Relaxed structures: P63/mcm Zr5Si3(10-10) on Cmce CoGe2(201)

2 cells of Zr5Si3(10-10) on 2 of CoGe2(201), with [0001] along [010]; the film is strained by +0.5% and −2.9% in the plane and +0.9% along its normal. The learned potential PET-MAD placed the film on the substrate, for up to three pairs of terminations. DFT then relaxed up to 6 Å on each side of the interface, with the rest of the substrate held and the rest of the film rigid, and the same atoms of each slab alone.

The strained slab of P63/mcm Zr5Si3(10-10) alone (24 Si and 40 Zr atoms), relaxed in r2SCAN+rVV10:
64
Lattice="5.5821 0 0 0 15.5002 0 0 0 25.6" pbc="T T F"
Zr 0.285 1.83 6.804
Zr 3.076 4.038 6.804
Zr 0.285 9.58 6.804
Zr 3.076 11.788 6.804
Zr 1.68 6.809 7.3
Zr 4.471 6.809 7.299
Zr 1.68 14.559 7.3
Zr 4.471 14.559 7.3
Si 3.075 1.465 7.447
Si 0.284 4.402 7.447
Si 3.075 9.216 7.447
Si 0.284 12.153 7.447
Si 0.284 0.548 9.21
Si 3.075 5.32 9.21
Si 0.284 8.298 9.21
Si 3.075 13.07 9.21
Zr 1.68 2.934 9.541
Zr 4.471 2.934 9.541
Zr 1.68 10.684 9.541
Zr 4.471 10.684 9.541
Zr 3.076 0.087 10.082
Zr 0.284 5.781 10.081
Zr 3.075 7.837 10.081
Zr 0.285 13.531 10.081
Zr 0.283 0.966 11.881
Si 3.075 2.096 11.881
Si 0.283 3.772 11.88
Zr 3.077 4.902 11.881
Zr 0.283 8.716 11.881
Si 3.075 9.846 11.881
Si 0.283 11.523 11.88
Zr 3.077 12.652 11.881
Zr 3.074 0.051 13.663
Zr 0.285 5.818 13.66
Zr 3.074 7.801 13.663
Zr 0.285 13.569 13.66
Zr 1.68 2.934 14.195
Zr 4.469 2.935 14.197
Zr 1.68 10.684 14.195
Zr 4.469 10.685 14.197
Si 0.286 0.57 14.594
Si 3.075 5.296 14.594
Si 0.286 8.32 14.594
Si 3.075 13.046 14.594
Si 3.075 1.431 16.14
Si 0.285 4.437 16.138
Si 3.075 9.181 16.14
Si 0.285 12.187 16.138
Zr 1.68 6.808 16.501
Zr 4.47 6.81 16.495
Zr 1.68 14.559 16.501
Zr 4.47 14.56 16.495
Zr 0.281 1.94 17.109
Zr 3.071 3.928 17.108
Zr 0.281 9.69 17.109
Zr 3.071 11.678 17.108
Zr 3.074 0.935 18.752
Zr 0.28 4.933 18.752
Si 3.079 5.973 18.792
Si 0.28 7.647 18.79
Zr 3.074 8.685 18.752
Zr 0.28 12.684 18.752
Si 3.079 13.723 18.792
Si 0.28 15.397 18.79

The interface (24 Co, 48 Ge, 24 Si and 40 Zr atoms), relaxed in r2SCAN+rVV10:
136
Lattice="5.5821 0 0 0 15.5002 0 0 0 38.4" pbc="T T F"
Ge 1.524 4.345 7.156
Ge 4.315 12.095 7.156
Ge 1.392 0.558 7.425
Ge 4.188 0.599 7.382
Ge 1.397 8.349 7.382
Ge 4.183 8.308 7.425
Co 0.046 2.552 7.483
Co 2.838 10.303 7.483
Ge 4.478 4.684 7.631
Co 2.773 6.339 7.583
Ge 1.687 12.434 7.631
Co 5.564 14.089 7.583
Ge 0.822 6.121 8.947
Ge 3.613 13.871 8.947
Ge 4.181 2.551 9.34
Ge 1.39 10.301 9.34
Ge 1.428 2.552 9.369
Co 2.778 4.533 9.375
Ge 4.219 10.302 9.369
Co 5.569 12.283 9.375
Co 2.792 0.571 9.488
Co 0.001 8.321 9.488
Ge 3.664 6.81 9.694
Ge 0.873 14.56 9.694
Ge 4.705 0.32 10.957
Ge 1.915 8.07 10.957
Co 5.574 2.58 11.342
Ge 1.37 4.576 11.307
Ge 4.173 4.565 11.3
Co 5.575 6.546 11.252
Co 2.783 10.331 11.342
Ge 1.382 12.315 11.3
Ge 4.161 12.326 11.307
Co 2.784 14.296 11.252
Ge 1.907 1.076 11.668
Ge 4.698 8.827 11.668
Ge 3.669 2.34 12.868
Ge 0.885 10.092 12.88
Co 0.017 0.834 13.171
Ge 1.395 6.565 13.235
Ge 4.176 6.554 13.222
Co 2.796 8.591 13.186
Ge 1.423 14.328 13.243
Ge 4.218 14.3 13.231
Co 2.786 4.551 13.333
Co 0.018 12.315 13.345
Ge 0.869 3.074 13.599
Ge 3.683 10.842 13.598
Ge 1.961 12.16 14.82
Ge 4.703 4.352 14.858
Ge 4.225 0.84 15.099
Ge 1.385 8.592 15.147
Ge 1.386 0.797 15.206
Co 2.812 2.821 15.169
Co 5.538 6.579 15.245
Ge 4.17 8.583 15.159
Co 0.023 10.595 15.178
Co 2.846 14.345 15.27
Ge 1.891 5.095 15.544
Ge 4.775 12.851 15.623
Ge 3.641 6.441 16.802
Ge 0.969 14.085 16.882
Ge 1.409 2.875 17.033
Ge 1.54 10.675 16.99
Ge 4.24 2.681 17.096
Ge 4.283 10.362 17.138
Co 5.478 4.846 17.181
Co 3.013 12.654 17.224
Co 0.09 0.808 17.319
Ge 0.854 7.077 17.32
Co 2.719 8.57 17.301
Ge 3.546 15.082 17.369
Si 1.592 1.209 19
Si 4.503 5.906 19.086
Si 1.361 9.004 19.063
Si 4.172 13.595 19.122
Zr 0.106 11.415 19.338
Zr 0.152 3.482 19.422
Zr 2.929 3.667 19.366
Zr 2.871 11.233 19.415
Zr 4.25 8.549 19.622
Zr 4.292 0.771 19.729
Zr 1.482 14.164 19.675
Zr 1.581 6.447 19.842
Zr 1.518 1.548 21.672
Si 4.276 2.715 21.678
Si 1.558 4.411 21.681
Zr 4.332 5.582 21.701
Zr 1.533 9.314 21.69
Si 4.348 10.45 21.659
Si 1.476 12.193 21.664
Zr 4.297 13.336 21.714
Zr 4.31 0.688 23.468
Zr 1.534 6.442 23.463
Zr 4.333 8.435 23.457
Zr 1.522 14.194 23.468
Zr 0.131 3.565 23.988
Zr 2.922 3.564 23.986
Zr 0.131 11.316 23.988
Zr 2.922 11.314 23.986
Si 1.525 1.195 24.395
Si 4.318 5.934 24.396
Si 1.525 8.945 24.395
Si 4.318 13.684 24.396
Si 4.318 2.061 25.929
Si 1.526 5.069 25.929
Si 4.318 9.811 25.929
Si 1.526 12.819 25.929
Zr 0.131 7.44 26.336
Zr 2.922 7.439 26.337
Zr 0.131 15.19 26.336
Zr 2.922 15.189 26.337
Zr 1.523 2.573 26.861
Zr 4.315 4.558 26.862
Zr 1.523 10.323 26.861
Zr 4.315 12.308 26.862
Zr 4.316 1.684 28.606
Zr 1.523 5.444 28.607
Zr 4.316 9.434 28.606
Zr 1.523 13.195 28.607
Si 1.525 0.552 28.667
Si 4.317 6.577 28.669
Si 1.525 8.302 28.667
Si 4.317 14.327 28.669
Zr 1.529 2.571 30.484
Zr 4.318 4.56 30.487
Zr 1.529 10.321 30.484
Zr 4.318 12.31 30.487
Zr 0.133 7.444 30.947
Zr 2.919 7.438 30.945
Zr 0.133 15.194 30.947
Zr 2.919 15.188 30.945
Si 4.314 2.037 31.324
Si 1.522 5.092 31.322
Si 4.314 9.787 31.324
Si 1.522 12.842 31.322

The strained slab of P63/mcm Zr5Si3(10-10) alone (24 Si and 40 Zr atoms), relaxed in r2SCAN+rVV10:
64
Lattice="5.5821 0 0 0 15.5002 0 0 0 25.6" pbc="T T F"
Si 1.586 1.224 6.623
Si 4.377 5.91 6.623
Si 1.586 8.974 6.623
Si 4.377 13.66 6.623
Zr 0.191 3.567 7.031
Zr 2.982 3.566 7.033
Zr 0.191 11.318 7.031
Zr 2.982 11.316 7.033
Zr 4.378 0.693 7.455
Zr 1.587 6.441 7.455
Zr 4.378 8.443 7.455
Zr 1.587 14.191 7.455
Zr 1.587 1.595 9.339
Si 4.379 2.698 9.295
Si 1.586 4.436 9.296
Zr 4.378 5.539 9.339
Zr 1.587 9.345 9.339
Si 4.379 10.448 9.295
Si 1.586 12.186 9.296
Zr 4.378 13.289 9.339
Zr 4.378 0.685 11.101
Zr 1.587 6.449 11.1
Zr 4.378 8.436 11.101
Zr 1.587 14.199 11.1
Zr 0.192 3.568 11.625
Zr 2.982 3.566 11.622
Zr 0.192 11.318 11.625
Zr 2.982 11.316 11.622
Si 1.586 1.197 12.032
Si 4.379 5.937 12.032
Si 1.586 8.947 12.032
Si 4.379 13.687 12.032
Si 4.378 2.063 13.565
Si 1.587 5.071 13.565
Si 4.378 9.813 13.565
Si 1.587 12.821 13.565
Zr 0.192 7.442 13.972
Zr 2.982 7.441 13.973
Zr 0.192 15.192 13.972
Zr 2.982 15.192 13.973
Zr 1.584 2.575 14.497
Zr 4.375 4.56 14.498
Zr 1.584 10.325 14.497
Zr 4.375 12.31 14.498
Zr 4.377 1.686 16.243
Zr 1.584 5.447 16.243
Zr 4.377 9.436 16.243
Zr 1.584 13.197 16.243
Si 1.586 0.554 16.303
Si 4.378 6.579 16.305
Si 1.586 8.304 16.303
Si 4.378 14.329 16.305
Zr 1.589 2.573 18.12
Zr 4.378 4.562 18.123
Zr 1.589 10.324 18.12
Zr 4.378 12.312 18.123
Zr 0.193 7.446 18.584
Zr 2.98 7.44 18.582
Zr 0.193 15.196 18.584
Zr 2.98 15.191 18.582
Si 4.375 2.039 18.96
Si 1.583 5.094 18.958
Si 4.375 9.789 18.96
Si 1.583 12.844 18.958

The interface (24 Co, 48 Ge, 24 Si and 40 Zr atoms), relaxed in r2SCAN+rVV10:
136
Lattice="5.5821 0 0 0 15.5002 0 0 0 38.4" pbc="T T F"
Ge 1.524 4.345 7.282
Ge 4.315 12.095 7.282
Ge 4.188 0.599 7.508
Ge 1.397 8.349 7.508
Ge 1.392 0.558 7.551
Co 0.046 2.552 7.609
Ge 4.183 8.308 7.551
Co 2.838 10.303 7.609
Co 2.773 6.339 7.709
Co 5.564 14.089 7.709
Ge 4.478 4.684 7.757
Ge 1.687 12.434 7.757
Ge 0.822 6.121 9.073
Ge 3.613 13.871 9.073
Ge 1.428 2.552 9.495
Ge 4.181 2.551 9.466
Co 2.778 4.533 9.501
Ge 1.39 10.301 9.466
Ge 4.219 10.302 9.495
Co 5.569 12.283 9.501
Co 2.792 0.571 9.614
Co 0.001 8.321 9.614
Ge 3.664 6.81 9.82
Ge 0.873 14.56 9.82
Ge 4.705 0.32 11.083
Ge 1.915 8.07 11.083
Ge 1.37 4.576 11.433
Ge 4.173 4.565 11.426
Co 5.575 6.546 11.377
Ge 1.382 12.315 11.426
Ge 4.161 12.326 11.433
Co 2.784 14.296 11.377
Co 5.574 2.58 11.468
Co 2.783 10.331 11.468
Ge 1.907 1.076 11.794
Ge 4.698 8.827 11.794
Ge 3.614 2.419 12.97
Ge 0.917 10.049 13.026
Co -0.001 0.844 13.245
Co 2.809 8.561 13.338
Ge 1.433 14.308 13.326
Ge 4.234 14.287 13.308
Ge 1.384 6.589 13.419
Ge 4.216 6.572 13.443
Co 0.049 12.342 13.456
Co 2.757 4.632 13.579
Ge 0.772 3.133 13.734
Ge 3.735 10.801 13.692
Ge 1.939 12.091 14.837
Ge 4.001 0.874 14.993
Ge 4.598 4.437 15.134
Ge 1.33 0.697 15.18
Co 0.032 10.516 15.226
Co 2.625 2.798 15.293
Ge 1.44 8.501 15.396
Ge 4.177 8.491 15.397
Co 2.899 14.384 15.351
Ge 1.678 4.924 15.741
Ge 4.821 12.885 15.671
Co 0.036 6.609 15.825
Co 5.208 0.388 16.863
Co 2.865 12.505 16.932
Ge 4.132 2.565 17.118
Ge 1.064 14.045 17.055
Ge 1.213 2.37 17.196
Ge 1.462 10.582 17.155
Ge 4.187 10.561 17.153
Co 0.004 4.56 17.455
Co 2.808 8.448 17.486
Ge 4.212 6.509 18.05
Ge 1.377 6.555 18.142
Ge 3.622 14.627 18.101
Zr 2.813 4.341 19.02
Zr 5.552 8.773 19.011
Zr 0.192 0.582 19.263
Si 2.844 1.679 19.27
Si 0.056 3.331 19.32
Si 2.753 9.701 19.328
Si 5.354 11.42 19.326
Zr 2.487 12.438 19.325
Zr 0.004 5.576 20.667
Zr 2.78 7.472 20.653
Zr 5.466 13.319 21.048
Zr 2.825 15.235 20.992
Zr 4.197 2.63 21.473
Zr 1.426 2.657 21.516
Zr 1.31 10.407 21.509
Zr 4.11 10.407 21.518
Si 2.809 5.019 21.764
Si 5.536 8.034 21.764
Si 0.015 0.294 21.959
Si 2.704 12.774 21.981
Si 2.776 1.141 23.445
Si 5.55 4.173 23.382
Si 2.737 8.874 23.392
Si 5.541 11.915 23.46
Zr 1.37 6.515 23.726
Zr 4.162 6.535 23.739
Zr 1.361 14.284 23.87
Zr 4.155 14.282 23.851
Zr 5.551 1.66 24.352
Zr 2.761 3.643 24.354
Zr 5.551 9.41 24.352
Zr 2.761 11.393 24.354
Zr 2.762 0.744 26.134
Zr 5.551 4.559 26.134
Si 2.761 5.688 26.134
Si 5.551 7.365 26.133
Zr 2.762 8.494 26.134
Zr 5.551 12.309 26.134
Si 2.761 13.438 26.134
Si 5.551 15.115 26.133
Zr 5.55 1.654 27.885
Zr 2.759 3.652 27.886
Zr 5.55 9.404 27.885
Zr 2.759 11.402 27.886
Zr 1.365 6.53 28.457
Zr 4.156 6.529 28.459
Zr 1.365 14.28 28.457
Zr 4.156 14.279 28.459
Si 2.764 1.169 28.828
Si 5.553 4.137 28.827
Si 2.764 8.919 28.828
Si 5.553 11.887 28.827
Si 5.552 0.279 30.439
Si 2.762 5.029 30.438
Si 5.552 8.029 30.439
Si 2.762 12.78 30.438
Zr 1.364 2.655 30.771
Zr 4.158 2.656 30.773
Zr 1.364 10.405 30.771
Zr 4.158 10.406 30.773
Zr 5.549 5.491 31.204
Zr 2.758 7.569 31.205
Zr 5.549 13.241 31.204
Zr 2.758 15.319 31.205

The strained slab of P63/mcm Zr5Si3(10-10) alone (24 Si and 40 Zr atoms), relaxed in r2SCAN+rVV10:
64
Lattice="5.5821 0 0 0 15.5002 0 0 0 25.6" pbc="T T F"
Zr 5.54 0.772 6.824
Si 2.748 1.871 6.77
Si 5.543 3.492 6.769
Zr 2.751 4.591 6.825
Zr 5.541 8.522 6.824
Si 2.75 9.621 6.77
Si 5.541 11.242 6.77
Zr 2.75 12.341 6.825
Zr 5.542 5.555 8.489
Zr 2.751 7.557 8.489
Zr 5.541 13.305 8.489
Zr 2.75 15.307 8.489
Zr 1.355 2.681 9.076
Zr 4.146 2.681 9.075
Zr 1.355 10.431 9.075
Zr 4.146 10.431 9.075
Si 5.541 0.299 9.446
Si 2.75 5.064 9.447
Si 5.542 8.049 9.446
Si 2.75 12.814 9.447
Si 2.75 1.172 11.007
Si 5.541 4.191 11.007
Si 2.75 8.922 11.007
Si 5.542 11.941 11.007
Zr 1.355 6.556 11.403
Zr 4.146 6.557 11.403
Zr 1.355 14.307 11.403
Zr 4.146 14.306 11.403
Zr 5.541 1.69 11.937
Zr 2.751 3.673 11.939
Zr 5.541 9.44 11.937
Zr 2.751 11.423 11.939
Zr 2.752 0.774 13.719
Zr 5.541 4.588 13.719
Si 2.751 5.718 13.719
Si 5.541 7.395 13.718
Zr 2.752 8.524 13.719
Zr 5.541 12.339 13.719
Si 2.751 13.468 13.719
Si 5.541 15.145 13.718
Zr 5.54 1.684 15.47
Zr 2.749 3.681 15.472
Zr 5.54 9.434 15.47
Zr 2.749 11.432 15.472
Zr 1.355 6.559 16.042
Zr 4.146 6.558 16.044
Zr 1.355 14.309 16.042
Zr 4.146 14.308 16.044
Si 2.754 1.199 16.413
Si 5.543 4.167 16.412
Si 2.754 8.949 16.413
Si 5.543 11.917 16.412
Si 5.542 0.309 18.024
Si 2.752 5.059 18.023
Si 5.542 8.059 18.024
Si 2.752 12.809 18.023
Zr 1.354 2.684 18.356
Zr 4.148 2.686 18.358
Zr 1.354 10.434 18.356
Zr 4.148 10.436 18.358
Zr 5.539 5.52 18.79
Zr 2.748 7.599 18.79
Zr 5.539 13.271 18.79
Zr 2.748 15.349 18.79
